Relaxed structures from a DFT study of interstitial H near the interface of amorphous HfO2 on amorphous Al2O3

They can include metastable forms and reference structures, such as a clean host or a free molecule. Learned potentials proposed many of the starting structures, and made any amorphous part.

A periodic cell (Al52HHf40O158, charge +1), relaxed in r2SCAN:
251
Lattice="11 0 0 0 11 0 0 0 23.3476" pbc="T T T"
Al 3.267 7.324 0.011
O 0.777 4.617 0.111
Hf 10.944 6.653 0.175
O 2.421 0.477 0.421
Hf 4.817 2.329 0.452
O 9.764 3.119 0.598
O 3.693 5.646 0.582
O 6.991 7.257 0.642
Hf 1.31 9.81 0.586
Hf 8.247 1.897 0.893
Hf 4.548 10.069 0.975
O 1.611 7.805 1.137
O 9.902 8.226 1.089
Hf 7.966 8.991 1.11
O 4.387 7.934 1.355
O 8.494 0.008 1.481
O 7.503 5.003 1.588
O 1.125 2.165 1.724
Hf 5.363 5.932 1.845
O 5.106 3.814 1.923
O 6.247 9.836 1.947
O 4.461 1.146 2.005
O 10.229 5.774 1.98
Hf 0.093 3.938 2.189
O 3.08 9.999 2.352
O 0.558 10.114 2.399
O 7.106 1.858 2.631
Hf 2.398 0.934 2.806
O 1.671 4.551 3.081
Hf 2.899 8.032 3.058
Hf 10.62 8.394 3.099
O 8.432 9.087 3.18
Hf 8.408 5.325 3.342
O 3.932 6.344 3.345
Hf 7.395 10.97 3.437
O 9.578 3.575 3.538
O 6.614 6.532 3.48
Hf 5.372 2.739 3.684
O 1.188 7.305 3.706
O 3.559 1.929 4.148
O 9.417 7.002 4.17
O 7.114 4.019 4.35
O 9.022 0.623 4.465
O 1.333 0.948 4.485
O 4.555 4.301 4.634
Hf 2.649 5.205 4.66
Hf 7.479 7.982 4.756
O 3.313 8.792 4.799
O 6.446 9.827 4.846
O 10.756 9.179 4.964
O 6.511 1.588 5.115
Hf 8.454 2.567 5.063
Hf 10.819 0.12 5.467
O 1.949 3.55 5.59
Hf 5.725 5.614 5.695
O 7.749 6.09 5.765
O 5.763 7.639 5.864
O 1.321 6.08 6.049
O 4.227 0.327 6.074
O 10.046 5.092 6.102
Hf 10.527 7.213 6.073
Hf 4.668 9.342 6.063
Hf 2.668 1.673 6.157
O 10.313 2.124 6.178
O 8.618 8.595 6.252
O 3.808 5.979 6.451
O 1.444 0.035 6.828
O 8.094 3.196 6.913
O 4.384 2.861 7.017
Hf 0.628 4.148 7.003
Hf 5.693 1.279 7.194
O 0.923 8.237 7.301
O 9.923 10.647 7.379
O 7.758 0.842 7.483
Hf 8.434 5.13 7.495
O 6.277 5.048 7.555
Hf 7.937 9.854 7.574
Hf 2.53 6.978 7.701
O 5.892 10.161 7.718
O 1.602 2.448 7.837
O 3.686 8.731 7.826
O 9.629 6.911 7.862
Hf 9.451 1.807 8.082
O 10.07 3.823 8.416
O 1.492 5.335 8.405
Hf 0.654 9.959 8.366
O 3.852 0.812 8.649
Hf 4.908 4.04 8.678
O 6.025 2.347 8.95
O 4.116 5.909 9.301
O 10.995 0.826 9.364
O 8.397 9.249 9.361
Hf 4.274 9.95 9.427
O 8.375 5.486 9.543
Hf 2.204 1.677 9.627
O 3.185 3.527 9.685
O 2.125 10.354 9.752
O 2.22 7.317 9.919
Hf 9.444 7.331 9.864
O 10.997 8.687 9.904
O 8.864 2.179 9.984
O 5.787 8.453 10.001
Hf 2.169 5.229 10.3
O 5.84 10.935 10.438
O 0.79 3.757 10.547
Hf 9.576 4.048 10.521
O 5.604 3.977 10.796
Hf 5.601 1.877 10.896
Hf 4.535 7.141 10.868
O 10.54 6.034 11
Hf 7.242 9.588 11.059
O 3.709 1.499 11.244
O 3.634 8.959 11.233
Hf 10.178 0.838 11.292
Hf 1.518 8.886 11.354
O 8.379 7.856 11.489
O 1.276 1.428 11.593
O 8.232 0.264 11.756
O 8.229 4.408 12.039
O 3.205 5.943 11.999
O 6.135 6.482 12.02
O 10.158 2.692 12.115
Al 6.499 4.741 12.062
O 10.971 10.102 12.084
Al 0.868 3.156 12.225
Al 2.737 1.183 12.727
O 6.46 2.049 12.713
Al 10.739 6.254 12.768
O 1.107 7.436 12.823
Al 7.482 7.306 12.966
O 6.824 9.067 12.991
O 0.648 4.758 13.087
O 2.118 10.426 13.21
Al 8.106 1.292 13.33
O 2.236 2.881 13.366
O 4.249 0.599 13.63
O 9.056 6.297 13.555
Al 2.724 6.582 13.619
O 9.815 0.702 13.666
O 6.559 4.55 13.85
Al 0.328 10.638 13.853
Al 8.351 4.496 13.96
O 3.534 8.163 13.994
Al 5.619 1.497 14.202
O 8.611 2.766 14.296
Al 3.57 9.986 14.26
O 7.015 0.426 14.534
O 4.351 5.817 14.485
Al 1.515 4.058 14.67
O 6.732 7.26 14.725
Al 6.814 9.661 14.665
O 0.852 1.157 14.892
Al 10.206 2.072 14.905
Al 4.879 7.483 15.016
Al 5.359 4.552 15.124
O 1.928 5.811 15.062
O 10.798 9.574 15.159
O 10.82 3.762 15.315
O 5.164 9.463 15.311
O 5.217 2.74 15.407
O 8.206 9.116 15.612
O 8.4 5.137 15.792
O 3.076 10.799 15.776
Al 8.182 7.235 15.875
Al 2.179 1.321 16.04
O 2.393 3.173 15.99
O 9.961 7.013 16.176
O 9.625 1.151 16.308
Al 9.309 10.355 16.315
Al 10.219 5.115 16.408
Al 0.041 8.39 16.442
O 4.284 7.295 16.682
Al 2.258 6.207 16.797
O 5.835 4.8 16.88
Al 4.34 10.286 17.006
O 1.606 7.874 17.119
Al 5.501 2.362 17.188
Al 7.623 4.563 17.317
O 0.703 5.432 17.321
O 5.306 0.688 17.394
O 7.257 2.762 17.413
O 7.311 7.098 17.46
Al 8.53 1.568 17.59
O 10.365 9.652 17.578
O 8.024 10.891 17.626
O 2.466 1.531 17.755
Al 2.522 3.364 17.785
Al 5.586 7.588 17.808
O 9.573 4.234 17.908
O 3.176 5.147 17.906
O 5.498 9.3 18.045
O 2.937 10.073 18.196
O 4.387 3.133 18.435
Al 4.891 4.94 18.451
Al 2.107 8.648 18.627
Al 6.867 10.19 18.709
O 1.146 3.495 18.954
Al 0.107 4.964 18.975
O 7.596 5.02 19.056
O 9.23 1.887 19.164
O 5.314 6.548 19.181
Al 7.94 6.858 19.231
Al 10.706 10.356 19.164
Al 2.685 0.519 19.259
O 9.686 6.693 19.261
O 7.604 8.746 19.501
O 0.85 0.6 19.588
Al 8.806 3.71 19.564
O 0.644 8.919 19.609
O 1.096 6.183 19.901
O 3.032 7.946 19.92
O 6.785 0.335 20.162
Al 0.962 2.284 20.228
Al 10.912 7.429 20.192
O 2.719 2.009 20.333
O 5.336 4.416 20.278
Al 3.937 3.233 20.437
O 9.474 10.525 20.4
O 3.799 10.688 20.512
Al 8.393 1.109 20.579
O 10.238 4.139 20.553
Al 2.645 6.368 20.748
O 7.798 2.891 20.784
Al 5.656 6.066 21.008
O 7.246 6.89 21.025
O 2.971 4.622 21.143
Al 3.931 8.94 21.124
Al 7.139 8.639 21.195
Al 5.31 0.305 21.252
O 5.052 2.245 21.449
O 5.607 9.363 21.525
Al 6.405 3.458 21.588
O 4.287 7.016 21.718
O 10.538 7.941 21.838
Al 9.838 9.591 21.867
O 0.532 2.43 21.986
O 8.856 1.144 22.332
Al 10.375 3.893 22.381
O 6.323 5.041 22.438
O 1.873 6.553 22.387
O 8.204 9.291 22.438
H 9.746 0.765 22.515
O 9.385 5.503 22.73
O 3.144 9.105 22.793
O 10.937 10.539 22.789
Al 2.533 4.765 22.912
O 5.284 0.405 23.036
O 6.745 2.67 23.249
Al 1.596 1.978 23.343
O 3.006 3.058 23.263
Al 7.714 5.747 23.313

A periodic cell (Al52HHf40O158, charge -1), relaxed in r2SCAN:
251
Lattice="11 0 0 0 11 0 0 0 23.3476" pbc="T T T"
O 7.266 7.702 0.025
Al 3.31 7.135 0.057
O 0.735 4.512 0.157
Hf 0.029 6.562 0.233
H 7.366 10.922 0.158
Hf 4.733 2.241 0.43
Hf 1.216 9.45 0.364
O 9.639 3.075 0.523
O 2.441 0.122 0.641
O 3.704 5.421 0.588
Hf 8.237 1.643 0.768
Hf 8.115 9.314 0.959
O 10.146 8.365 1.104
Hf 4.551 9.93 1.056
O 1.782 7.559 1.194
O 4.508 7.787 1.303
O 7.355 5.473 1.476
O 1.003 1.934 1.686
O 8.938 0.058 1.823
O 5.109 3.734 1.932
O 6.334 9.881 1.926
O 10.143 5.657 1.977
Hf 5.199 5.777 1.977
O 4.427 1.166 2.053
Hf 0.042 3.763 2.119
O 0.998 9.774 2.43
O 7.064 1.722 2.602
Hf 2.385 0.727 2.776
O 3.508 9.928 2.767
O 1.591 4.429 3.062
Hf 10.5 8.448 3.142
Hf 8.391 5.33 3.203
Hf 2.691 8.088 3.177
O 8.374 9.008 3.161
O 3.723 6.368 3.349
O 9.514 3.54 3.493
Hf 7.405 10.921 3.479
Hf 5.306 2.614 3.641
O 6.484 6.442 3.599
O 0.972 7.26 3.785
O 3.488 1.863 4.158
O 9.331 6.954 4.156
O 7.09 3.992 4.271
O 1.274 0.861 4.456
O 4.516 4.286 4.519
O 8.956 0.62 4.607
Hf 2.579 5.128 4.612
Hf 7.414 7.929 4.753
O 6.388 9.78 4.864
Hf 8.406 2.59 5.036
O 10.678 9.236 4.986
O 6.46 1.587 5.143
O 3.1 8.513 5.081
Hf 10.773 0.157 5.515
O 1.881 3.494 5.575
Hf 5.699 5.559 5.654
O 7.707 6.081 5.821
O 5.689 7.585 5.885
O 1.32 6.037 6.047
Hf 10.53 7.174 6.029
O 4.173 0.268 6.07
Hf 2.63 1.637 6.115
O 10.034 5.082 6.1
Hf 4.597 9.282 6.06
O 10.322 2.154 6.218
O 8.565 8.573 6.241
O 3.797 5.804 6.506
O 1.416 0.036 6.855
O 8.085 3.192 6.903
O 4.335 2.827 6.964
Hf 0.604 4.12 7.008
Hf 5.644 1.247 7.176
O 0.899 8.217 7.287
O 9.882 10.645 7.421
O 7.702 0.833 7.518
O 6.265 5.004 7.548
Hf 8.411 5.133 7.49
Hf 2.533 6.952 7.646
Hf 7.896 9.84 7.554
O 5.847 10.126 7.71
O 1.605 2.449 7.847
O 9.634 6.902 7.846
O 3.68 8.695 7.874
Hf 9.396 1.81 8.083
O 10.049 3.821 8.425
O 1.478 5.34 8.404
Hf 0.629 9.933 8.36
O 3.839 0.801 8.649
Hf 4.84 4.046 8.597
O 5.965 2.37 8.91
O 4.091 5.912 9.297
O 8.364 9.224 9.339
O 10.981 0.834 9.366
Hf 4.269 9.949 9.43
O 8.359 5.503 9.543
Hf 2.191 1.664 9.612
O 3.168 3.521 9.705
O 2.105 10.346 9.749
Hf 9.425 7.333 9.844
O 2.201 7.321 9.935
O 10.975 8.691 9.91
O 8.831 2.192 9.986
O 5.777 8.465 10.014
Hf 2.157 5.244 10.294
O 5.849 10.961 10.419
Hf 9.575 4.06 10.509
O 0.768 3.786 10.552
O 5.606 4.003 10.774
Hf 5.585 1.914 10.868
Hf 4.522 7.142 10.86
O 10.535 6.053 10.993
Hf 7.239 9.603 11.05
O 3.709 1.486 11.244
O 3.628 8.963 11.238
Hf 10.178 0.845 11.283
Hf 1.513 8.89 11.346
O 8.377 7.875 11.485
O 1.269 1.449 11.589
O 8.237 0.272 11.752
O 8.241 4.435 12.026
Al 6.513 4.769 12.029
O 3.205 5.952 12.011
O 6.134 6.51 12.006
O 10.145 2.701 12.098
O 10.965 10.113 12.084
Al 0.852 3.174 12.221
Al 2.732 1.207 12.724
O 6.45 2.074 12.692
Al 10.744 6.272 12.758
O 1.113 7.446 12.83
Al 7.482 7.33 12.966
O 6.824 9.093 12.985
O 0.622 4.764 13.099
O 2.117 10.452 13.187
Al 8.109 1.334 13.309
O 2.225 2.902 13.356
O 9.068 6.329 13.54
Al 2.746 6.606 13.634
O 4.221 0.648 13.674
O 9.819 0.732 13.659
O 6.585 4.624 13.821
Al 0.329 10.661 13.848
Al 8.369 4.542 13.946
O 3.527 8.197 14.007
Al 5.611 1.542 14.208
O 8.624 2.808 14.28
Al 3.551 10.009 14.255
O 7.023 0.474 14.51
O 4.365 5.898 14.495
Al 6.835 9.714 14.65
Al 1.518 4.054 14.676
O 6.759 7.292 14.731
O 0.851 1.173 14.898
Al 10.204 2.092 14.912
Al 4.904 7.557 15.034
Al 5.4 4.649 15.102
O 1.941 5.807 15.065
O 10.827 9.588 15.151
O 5.211 2.865 15.321
O 10.83 3.778 15.342
O 5.185 9.496 15.278
O 8.23 9.16 15.584
O 8.423 5.192 15.773
O 3.012 10.723 15.781
Al 8.215 7.283 15.881
Al 2.194 1.291 16.045
O 2.397 3.158 15.989
O 10 7.053 16.173
O 9.589 1.163 16.294
Al 9.316 10.37 16.337
Al 10.242 5.158 16.422
Al 0.096 8.422 16.443
O 4.387 7.411 16.713
Al 2.237 6.206 16.806
O 5.871 4.895 16.854
Al 4.389 10.268 16.968
O 5.245 0.764 17.06
Al 5.482 2.424 17.08
O 1.657 7.889 17.122
O 7.233 2.812 17.3
Al 7.65 4.609 17.297
O 0.712 5.473 17.355
Al 8.456 1.585 17.549
O 7.414 7.213 17.501
O 10.4 9.666 17.566
O 8.03 10.886 17.662
O 2.483 1.509 17.753
Al 2.555 3.352 17.781
O 9.582 4.354 17.907
O 3.209 5.169 17.867
Al 5.681 7.67 17.85
O 5.621 9.398 18.073
O 3.025 10.034 18.201
O 4.413 3.151 18.363
Al 4.923 4.984 18.427
Al 2.181 8.613 18.665
Al 7.027 10.117 18.873
O 1.188 3.53 18.96
Al 0.149 5.035 19.043
O 7.616 5.099 19.019
O 9.114 2.07 19.076
Al 10.776 10.359 19.142
O 5.361 6.587 19.177
Al 2.744 0.47 19.257
Al 8.048 6.92 19.299
O 9.787 6.791 19.485
O 0.919 0.601 19.578
Al 8.815 3.83 19.56
O 0.713 8.95 19.614
O 7.682 8.717 19.704
O 1.164 6.223 19.951
O 3.094 7.895 19.958
O 6.763 0.409 20.139
Al 1.061 2.29 20.214
O 5.357 4.414 20.212
O 9.489 10.792 20.204
O 2.811 1.969 20.275
Al 4.022 3.196 20.4
Al 0.05 7.531 20.433
Al 8.317 1.301 20.495
O 10.253 4.205 20.541
O 3.833 10.605 20.54
O 7.821 3.046 20.823
Al 2.713 6.288 20.805
Al 5.708 6.032 20.96
O 7.346 6.776 21.043
O 3.014 4.504 21.146
Al 4.03 8.852 21.173
Al 5.335 0.236 21.288
O 5.106 2.23 21.445
Al 7.33 8.516 21.527
O 5.729 9.33 21.561
Al 6.426 3.452 21.705
O 4.342 6.933 21.73
O 0.548 2.439 21.919
Al 9.766 10.686 21.924
O 0.151 8.068 22.133
O 8.842 1.147 22.193
O 8.691 9.39 22.304
Al 10.351 3.849 22.359
O 6.309 5.059 22.428
O 1.952 6.32 22.437
O 9.433 5.579 22.699
O 3.122 8.935 22.796
O 0.255 10.958 22.788
Al 2.494 4.536 22.914
O 5.027 0.337 23.041
Al 7.702 5.987 23.088
Al 1.393 1.52 23.294
O 6.681 2.637 23.317
O 2.856 2.776 23.254

A periodic cell (Al52HHf40O158, charge -1), relaxed in r2SCAN:
251
Lattice="11 0 0 0 11 0 0 0 23.3476" pbc="T T T"
Al 3.297 7.212 0.011
O 0.786 4.529 0.141
Hf 1.251 9.635 0.215
Hf 0.054 6.577 0.266
Hf 4.757 2.299 0.47
O 9.693 3.059 0.509
O 3.759 5.506 0.538
O 7.007 7.228 0.65
O 2.588 0.138 0.775
Hf 8.197 1.825 0.826
Hf 4.487 10.012 1.041
O 1.721 7.699 1.111
Hf 8.005 8.908 1.138
O 9.907 8.075 1.225
O 4.368 7.889 1.353
O 8.484 10.958 1.521
O 1.099 1.938 1.601
O 7.5 4.979 1.596
O 5.086 3.804 1.95
Hf 5.357 5.876 1.86
O 6.275 9.794 1.891
O 10.21 5.558 2.019
O 4.517 1.208 2.085
Hf 0.114 3.714 2.129
O 0.963 9.822 2.381
O 7.125 1.827 2.666
Hf 2.397 0.742 2.81
O 3.548 9.981 2.85
O 1.67 4.391 3.045
Hf 2.841 8.069 3.08
Hf 10.661 8.406 3.128
O 8.429 9.062 3.212
Hf 8.487 5.256 3.307
O 3.871 6.338 3.31
Hf 7.347 10.914 3.391
O 9.568 3.448 3.526
O 6.606 6.467 3.507
Hf 5.307 2.672 3.661
O 1.132 7.188 3.666
O 3.493 1.878 4.171
O 9.413 6.969 4.172
O 7.105 3.994 4.361
O 8.952 0.555 4.509
O 1.238 0.9 4.458
O 4.512 4.277 4.587
Hf 2.6 5.193 4.58
Hf 7.458 7.934 4.744
O 6.357 9.758 4.786
Hf 8.391 2.516 5.034
O 3.148 8.442 5.032
O 10.762 9.171 4.994
O 6.434 1.566 5.153
Hf 10.755 0.118 5.492
O 1.9 3.544 5.574
Hf 5.719 5.563 5.646
O 7.741 6.083 5.799
O 5.73 7.585 5.864
O 1.315 6.075 6.031
Hf 4.604 9.279 6.005
O 4.144 0.259 6.078
Hf 2.612 1.656 6.101
O 10.041 5.082 6.106
Hf 10.507 7.191 6.063
O 10.281 2.097 6.189
O 8.583 8.6 6.239
O 3.811 5.831 6.501
O 1.404 0.033 6.84
O 8.096 3.175 6.907
O 4.32 2.818 6.979
Hf 0.623 4.148 7.002
Hf 5.63 1.238 7.168
O 0.894 8.221 7.315
O 9.881 10.639 7.42
O 7.702 0.827 7.506
O 6.273 5.003 7.53
Hf 8.416 5.112 7.486
Hf 2.541 6.968 7.626
Hf 7.896 9.838 7.57
O 5.851 10.118 7.686
O 1.586 2.449 7.836
O 3.686 8.701 7.846
O 9.607 6.908 7.86
Hf 9.4 1.808 8.074
O 10.059 3.816 8.42
O 1.483 5.357 8.396
Hf 0.631 9.943 8.358
Hf 4.845 4.045 8.591
O 3.845 0.797 8.66
O 5.971 2.371 8.904
O 4.102 5.91 9.301
O 10.985 0.834 9.371
O 8.37 9.235 9.358
Hf 4.269 9.937 9.412
O 8.361 5.486 9.543
Hf 2.194 1.666 9.605
O 3.165 3.524 9.684
O 2.108 10.345 9.748
O 2.212 7.326 9.938
Hf 9.422 7.333 9.855
O 10.973 8.693 9.921
O 8.836 2.189 9.99
O 5.78 8.457 10.014
Hf 2.166 5.248 10.282
O 5.85 10.955 10.409
Hf 9.569 4.055 10.511
O 0.768 3.798 10.556
O 5.605 3.996 10.779
Hf 5.587 1.909 10.856
Hf 4.521 7.142 10.864
O 10.522 6.054 11.004
Hf 7.235 9.605 11.057
O 3.708 1.504 11.241
O 3.631 8.967 11.236
Hf 10.184 0.842 11.285
Hf 1.514 8.891 11.344
O 8.364 7.868 11.49
O 1.274 1.452 11.586
O 8.242 0.267 11.761
O 8.238 4.436 12.043
Al 6.504 4.755 12.046
O 3.196 5.949 12.007
O 6.126 6.497 12.023
O 10.15 2.695 12.11
O 10.968 10.116 12.103
Al 0.857 3.179 12.223
Al 2.733 1.211 12.72
O 6.463 2.074 12.683
Al 10.734 6.274 12.765
O 1.105 7.45 12.832
Al 7.473 7.327 12.968
O 6.822 9.091 12.995
O 0.621 4.771 13.105
O 2.118 10.455 13.205
Al 8.114 1.325 13.318
O 2.232 2.912 13.356
O 4.239 0.641 13.643
O 9.058 6.336 13.559
Al 2.728 6.606 13.624
O 9.811 0.721 13.687
O 6.569 4.587 13.842
Al 0.327 10.661 13.87
Al 8.359 4.535 13.963
O 3.529 8.191 13.992
Al 5.619 1.544 14.182
O 8.621 2.801 14.292
Al 3.567 10.013 14.25
O 7.013 0.47 14.518
O 4.36 5.862 14.481
Al 1.514 4.079 14.675
O 6.743 7.29 14.734
Al 6.826 9.707 14.663
O 0.861 1.191 14.882
Al 10.211 2.103 14.913
Al 4.886 7.528 15.014
Al 5.379 4.608 15.122
O 1.937 5.831 15.07
O 10.82 9.623 15.217
O 10.828 3.792 15.343
O 5.17 9.49 15.288
O 5.218 2.801 15.377
O 8.222 9.165 15.608
O 8.417 5.186 15.785
O 3.055 10.791 15.768
Al 8.202 7.282 15.876
Al 2.19 1.333 16.035
O 2.397 3.19 15.985
O 9.976 7.06 16.203
O 9.646 1.196 16.325
Al 10.242 5.163 16.432
Al 9.322 10.396 16.355
Al 0.049 8.437 16.509
O 4.305 7.344 16.679
Al 2.268 6.242 16.81
O 5.857 4.882 16.867
Al 4.34 10.289 16.991
Al 5.506 2.385 17.146
O 1.619 7.906 17.147
O 5.301 0.712 17.285
Al 7.642 4.632 17.321
O 7.249 2.827 17.354
O 0.721 5.487 17.351
O 7.361 7.165 17.476
Al 8.517 1.635 17.572
O 10.341 9.677 17.645
O 8.015 10.957 17.606
O 2.512 1.54 17.736
Al 2.544 3.373 17.785
Al 5.615 7.614 17.809
O 9.582 4.343 17.919
O 3.198 5.163 17.887
O 5.533 9.332 18.026
O 2.954 10.062 18.186
O 4.424 3.156 18.4
Al 4.912 4.966 18.445
Al 2.116 8.65 18.679
Al 6.881 10.238 18.706
O 1.169 3.529 18.95
Al 0.171 5.04 19.036
O 9.145 2.03 19.141
O 7.628 5.111 19.056
Al 2.705 0.503 19.247
O 5.326 6.568 19.165
Al 8.024 6.955 19.254
Al 10.701 10.366 19.257
O 0.861 0.637 19.502
O 9.749 6.856 19.478
O 7.685 8.852 19.503
Al 8.836 3.83 19.586
O 0.687 8.974 19.678
O 1.144 6.259 19.945
O 3.086 7.927 19.923
O 6.732 0.436 20.075
Al 1.011 2.283 20.207
O 2.77 2.002 20.269
O 5.381 4.422 20.26
Al 4.002 3.206 20.405
O 10.274 4.251 20.542
Al 0.009 7.539 20.457
O 3.847 10.665 20.481
O 9.486 10.768 20.455
Al 8.287 1.269 20.551
Al 2.716 6.326 20.774
O 7.878 3.04 20.878
Al 5.73 6.078 20.98
O 7.277 6.958 20.98
O 3.014 4.548 21.115
Al 4.008 8.915 21.109
Al 7.247 8.69 21.203
Al 5.323 0.309 21.268
O 5.112 2.235 21.42
O 5.689 9.387 21.491
Al 6.418 3.485 21.65
O 4.346 6.972 21.702
O 0.48 2.422 21.911
H 1.666 0.159 22.085
O 0.025 8.079 22.157
Al 9.449 10.569 22.205
O 8.393 0.972 22.325
Al 10.4 3.877 22.361
O 6.404 5.093 22.406
O 1.955 6.377 22.409
O 8.314 9.249 22.481
O 9.442 5.543 22.738
O 3.18 9.001 22.731
Al 2.537 4.598 22.896
O 5.194 0.384 23.061
Al 1.542 1.52 23.17
O 2.917 2.824 23.186
O 6.661 2.743 23.32
Al 7.773 5.732 23.344
O 10.724 10.788 23.304
